Relaxed structures: Ti2Pd3Ag

In Ti2Pd3Ag, one Ag atom in 4 was replaced by Zn, Cd or Pt. All runs used one cell of 24 atoms, in which the atoms and the lattice relaxed.

Ti2Pd3Ag (P4mm), relaxed in PBEsol (VASP):
{"group": "P4mm", "cell": {"a": 3.276, "c": 8.526}, "sites": [["Ag", "1b", 0.5, 0.5, 0.8345], ["Pd", "1a", 0, 0, 0.3393], ["Pd", "1a", 0, 0, 0.6571], ["Pd", "1b", 0.5, 0.5, 0.1571], ["Ti", "1a", 0, 0, 0.0156], ["Ti", "1b", 0.5, 0.5, 0.4951]]}

Zn substituting for Ag in Ti2Pd3Ag (P4mm), 1 in 4, relaxed in r2SCAN (VASP):
{"group": "I4mm", "cell": {"a": 6.608, "c": 17.057}, "sites": [["Ag", "2a", 0, 0, 0.8359], ["Ag", "4b", 0, 0.5, 0.3323], ["Pd", "2a", 0, 0, 0.1774], ["Pd", "2a", 0, 0, 0.6716], ["Pd", "4b", 0, 0.5, 0.1711], ["Pd", "8c", 0.2384, 0.2384, 0.4185], ["Pd", "8c", 0.2454, 0.2454, 0.0796], ["Ti", "2a", 0, 0, 0.0005], ["Ti", "2a", 0, 0, 0.506], ["Ti", "4b", 0, 0.5, 0.0019], ["Ti", "8c", 0.2496, 0.2496, 0.7432], ["Zn", "2a", 0, 0, 0.3353]]}

Zn substituting for Ag in Ti2Pd3Ag (P4mm), 1 in 4, relaxed in PBEsol (VASP):
{"group": "I4mm", "cell": {"a": 6.558, "c": 16.88}, "sites": [["Ag", "2a", 0, 0, 0.8358], ["Ag", "4b", 0, 0.5, 0.3323], ["Pd", "2a", 0, 0, 0.1769], ["Pd", "2a", 0, 0, 0.6711], ["Pd", "4b", 0, 0.5, 0.1707], ["Pd", "8c", 0.2384, 0.2384, 0.4185], ["Pd", "8c", 0.2452, 0.2452, 0.0798], ["Ti", "2a", 0, 0, 0.0003], ["Ti", "2a", 0, 0, 0.5063], ["Ti", "4b", 0, 0.5, 0.0018], ["Ti", "8c", 0.2496, 0.2496, 0.7436], ["Zn", "2a", 0, 0, 0.3349]]}

Cd substituting for Ag in Ti2Pd3Ag (P4mm), 1 in 4, relaxed in r2SCAN (VASP):
{"group": "I4mm", "cell": {"a": 6.616, "c": 17.284}, "sites": [["Ag", "2a", 0, 0, 0.8329], ["Ag", "4b", 0, 0.5, 0.3321], ["Cd", "2a", 0, 0, 0.3365], ["Pd", "2a", 0, 0, 0.174], ["Pd", "2a", 0, 0, 0.6702], ["Pd", "4b", 0, 0.5, 0.171], ["Pd", "8c", 0.2479, 0.2479, 0.0802], ["Pd", "8c", 0.2499, 0.2499, 0.4218], ["Ti", "2a", 0, 0, 0.0023], ["Ti", "2a", 0, 0, 0.5067], ["Ti", "4b", 0, 0.5, 0.0025], ["Ti", "8c", 0.2471, 0.2471, 0.7402]]}

Cd substituting for Ag in Ti2Pd3Ag (P4mm), 1 in 4, relaxed in PBEsol (VASP):
{"group": "I4mm", "cell": {"a": 6.568, "c": 17.088}, "sites": [["Ag", "2a", 0, 0, 0.8328], ["Ag", "4b", 0, 0.5, 0.3321], ["Cd", "2a", 0, 0, 0.3361], ["Pd", "2a", 0, 0, 0.1734], ["Pd", "2a", 0, 0, 0.6698], ["Pd", "4b", 0, 0.5, 0.1707], ["Pd", "8c", 0.248, 0.248, 0.0804], ["Pd", "8c", 0.25, 0.25, 0.9217], ["Ti", "2a", 0, 0, 0.0023], ["Ti", "2a", 0, 0, 0.5065], ["Ti", "4b", 0, 0.5, 0.0024], ["Ti", "8c", 0.247, 0.247, 0.7407]]}

Pt substituting for Ag in Ti2Pd3Ag (P4mm), 1 in 4, relaxed in r2SCAN (VASP):
{"group": "I4mm", "cell": {"a": 6.573, "c": 17.291}, "sites": [["Ag", "2a", 0, 0, 0.8332], ["Ag", "4b", 0, 0.5, 0.3344], ["Pd", "2a", 0, 0, 0.1638], ["Pd", "2a", 0, 0, 0.6754], ["Pd", "4b", 0, 0.5, 0.1731], ["Pd", "8c", 0.245, 0.245, 0.5798], ["Pd", "8c", 0.2495, 0.2495, 0.4219], ["Pt", "2a", 0, 0, 0.3233], ["Ti", "2a", 0, 0, 0.0037], ["Ti", "2a", 0, 0, 0.4968], ["Ti", "4b", 0, 0.5, 0.0037], ["Ti", "8c", 0.2441, 0.2441, 0.2444]]}

Pt substituting for Ag in Ti2Pd3Ag (P4mm), 1 in 4, relaxed in PBEsol (VASP):
{"group": "I4mm", "cell": {"a": 6.528, "c": 17.085}, "sites": [["Ag", "2a", 0, 0, 0.833], ["Ag", "4b", 0, 0.5, 0.3343], ["Pd", "2a", 0, 0, 0.1643], ["Pd", "2a", 0, 0, 0.6746], ["Pd", "4b", 0, 0.5, 0.1726], ["Pd", "8c", 0.2454, 0.2454, 0.58], ["Pd", "8c", 0.2497, 0.2497, 0.4216], ["Pt", "2a", 0, 0, 0.3241], ["Ti", "2a", 0, 0, 0.0033], ["Ti", "2a", 0, 0, 0.4971], ["Ti", "4b", 0, 0.5, 0.0035], ["Ti", "8c", 0.2444, 0.2444, 0.2447]]}
